Relaxed crystal structures

V3O2 (P4/nmm), relaxed in r2SCAN:
{"group": "P4/nmm", "origin": 2, "cell": {"a": 3.001, "c": 11.569}, "sites": [["V", "2c", 0.25, 0.25, 0.0552], ["O", "2c", 0.25, 0.25, 0.2302], ["V", "2c", 0.25, 0.25, 0.4096], ["O", "2c", 0.25, 0.25, 0.5975], ["V", "2c", 0.25, 0.25, 0.7922]]}

V4O3 (P4/nmm), relaxed in r2SCAN:
{"group": "P4/nmm", "origin": 2, "cell": {"a": 3.016, "c": 15.832}, "sites": [["V", "2c", 0.25, 0.25, 0.0417], ["O", "2c", 0.25, 0.25, 0.1699], ["V", "2c", 0.25, 0.25, 0.3022], ["O", "2c", 0.25, 0.25, 0.4383], ["V", "2c", 0.25, 0.25, 0.574], ["O", "2c", 0.25, 0.25, 0.7085], ["V", "2c", 0.25, 0.25, 0.8489]]}

V3O2 (P21/m), relaxed in r2SCAN:
{"group": "P2_1/m", "cell": {"a": 5.854, "b": 3.095, "c": 11.469, "beta": 89.42}, "sites": [["V", "2e", 0.1236, 0.25, 0.0532], ["V", "2e", 0.6239, 0.25, 0.0547], ["V", "2e", 0.099, 0.25, 0.4115], ["V", "2e", 0.5979, 0.25, 0.413], ["V", "2e", 0.1264, 0.25, 0.7889], ["V", "2e", 0.6249, 0.25, 0.7911], ["O", "2e", 0.1237, 0.25, 0.2292], ["O", "2e", 0.6239, 0.25, 0.2303], ["O", "2e", 0.1485, 0.25, 0.5961], ["O", "2e", 0.6487, 0.25, 0.5973]]}
